Relaxed point defects in Al2SiTe (I-42d)

Each is one defect in a periodic cell, named by the atoms that it adds and removes. Nearby atoms may have rearranged, and its site needn't be the most stable one. Unless it was free, the lattice is the bulk crystal's, which may come from another functional.

One interstitial I atom (Al24ISi12Te12, charge -1), relaxed in r2SCAN:
49
Lattice="2.979 -8.9369 -5.9568 2.979 8.9369 -5.9568 8.9369 -2.979 5.9568" pbc="T T T"
Si 5.992 -3.12 -8.895
Al 4.584 1.772 -7.594
Al 7.455 -1.747 -7.491
Al 4.691 -4.146 -7.155
Si 3.085 2.965 -6.129
Si 9.003 -2.911 -6.006
Te 5.966 0.014 -5.986
Te 11.848 0.041 -5.96
Si 3.107 -2.892 -5.852
Te 6.291 -5.857 -5.748
Al 4.017 -7.31 -4.895
Al 10.158 -1.443 -4.469
Al 7.742 1.495 -4.52
Al 4.214 4.429 -4.543
Al 13.588 -4.701 -4.364
Al 4.241 -1.392 -4.36
Al 7.955 -4.347 -4.344
Si 3.041 -5.942 -3.134
Te 5.988 3.018 -3.062
Te 5.865 -8.889 -3.049
Si 9.04 -6.006 -2.956
Te 11.943 -2.999 -3.019
Te 6.031 -2.922 -2.968
Si 8.904 -0.001 -2.982
Si 2.849 0.065 -3.007
Al 7.402 -7.196 -1.572
Al 10.633 -4.881 -1.559
Al 4.478 -4.72 -1.59
Al 4.309 1.392 -1.641
Al 7.487 4.872 -1.631
Al 1.372 -1.203 -1.508
Al 10.422 1.224 -1.549
Te 12.382 -9.376 -1.437
Al 7.481 -1.158 -1.381
Al 10.245 -10.845 -1.326
Te 9.011 -3.219 -0.239
Si 5.685 0.042 -0.249
Te 8.861 3.058 -0.162
Si 5.945 -5.939 -0.072
Te 2.948 -2.972 -0.085
Si 11.736 5.689 0.104
Al 10.844 -1.691 1.118
Al 6.807 1.735 1.068
Al 10.709 -7.417 1.423
Al 7.193 -4.45 1.401
Al 4.634 -1.365 1.422
I 8.604 -0.235 1.364
Si 5.972 -2.859 2.806
Te 8.903 -5.946 2.9

One interstitial I atom (Al24ISi12Te12, charge +1), loosely relaxed in r2SCAN:
49
Lattice="2.979 -8.9369 -5.9568 2.979 8.9369 -5.9568 8.9369 -2.979 5.9568" pbc="T T T"
Si 5.89 -2.808 -8.776
Al 5.164 0.958 -8.094
Al 7.704 -1.908 -7.505
Al 4.448 -4.167 -7.365
Te 6.03 -5.939 -6.027
I 3.979 1.79 -5.974
Te 5.914 5.889 -5.958
Si 9.043 -3.112 -5.928
Si 2.955 -2.979 -5.882
Te 6.313 -0.325 -5.932
Te 11.856 -0.038 -5.914
Si 8.959 2.95 -5.941
Al 4.33 -7.47 -4.613
Al 13.675 -4.538 -4.548
Al 10.132 -1.51 -4.48
Al 7.734 1.484 -4.461
Al 7.672 -4.453 -4.431
Al 4.176 -1.456 -4.443
Al 4.109 4.685 -4.288
Si 3.142 -6.003 -3.128
Te 11.882 -3.131 -3.11
Te 6.024 -8.971 -3.031
Si 8.877 -0.075 -2.994
Si 2.921 0.062 -2.987
Te 11.931 2.926 -2.979
Te 5.934 2.987 -3.008
Si 8.944 5.907 -2.994
Si 8.896 -5.925 -2.945
Te 5.899 -2.989 -2.928
Al 10.296 1.265 -1.605
Al 7.439 -7.2 -1.49
Al 4.474 -4.818 -1.463
Al 1.502 -1.247 -1.493
Al 7.426 -1.246 -1.451
Al 4.481 1.211 -1.518
Al 7.477 4.668 -1.513
Al 10.331 -10.759 -1.408
Al 10.416 -4.768 -1.438
Te 8.955 -2.947 0.033
Si 5.937 -0.013 -0.002
Te 8.885 2.929 -0.003
Si 11.92 5.92 -0.018
Si 11.235 0.591 0.479
Al 10.667 -7.523 1.477
Al 7.213 -4.492 1.484
Al 4.759 -1.553 1.453
Al 7.086 1.497 1.525
Al 10.395 -1.354 1.744
Te 8.714 0.075 3.212

One interstitial I atom (Al24ISi12Te12, atomic moments summing to 0.3 μB), loosely relaxed in r2SCAN:
49
Lattice="2.979 -8.9369 -5.9568 2.979 8.9369 -5.9568 8.9369 -2.979 5.9568" pbc="T T T"
Si 5.86 -2.771 -8.771
Al 5.376 0.641 -8.318
Al 7.675 -1.927 -7.478
Al 4.439 -4.156 -7.374
I 4.098 1.768 -6.097
Te 6.019 -5.926 -6.024
Si 9.042 -3.125 -5.929
Te 11.847 -0.023 -5.919
Si 8.937 2.953 -5.935
Te 5.9 5.909 -5.944
Te 6.362 -0.391 -5.8
Al 4.284 -7.413 -4.578
Al 13.654 -4.426 -4.48
Al 10.089 -1.496 -4.486
Al 7.673 -4.46 -4.427
Al 4.195 -1.465 -4.441
Al 7.744 1.483 -4.429
Al 4.101 4.7 -4.262
Si 3.05 -6.007 -3.074
Te 11.776 -3.089 -3.115
Te 5.984 -8.972 -3.017
Si 2.937 0.049 -2.982
Si 8.893 -0.049 -2.959
Te 5.928 2.996 -3.006
Te 11.919 2.958 -2.984
Si 8.924 5.923 -2.989
Si 8.877 -5.953 -2.948
Te 5.889 -3.021 -2.908
Al 10.328 1.275 -1.573
Al 7.413 -7.208 -1.486
Al 4.43 -4.839 -1.462
Al 10.402 -4.763 -1.475
Al 1.486 -1.22 -1.482
Al 7.413 -1.241 -1.454
Al 4.473 1.228 -1.514
Al 7.489 4.653 -1.496
Al 10.334 -10.732 -1.423
Te 8.947 -2.948 0.028
Si 5.926 -0.004 0.003
Te 8.911 2.939 0.005
Si 11.881 -5.938 0.058
Si 11.343 0.528 0.442
Al 10.679 -7.501 1.486
Al 7.19 -4.474 1.48
Al 4.734 -1.532 1.467
Al 7.104 1.507 1.506
Al 10.462 -1.372 1.704
Te 8.746 0.068 3.168
Si 8.935 -2.973 5.947
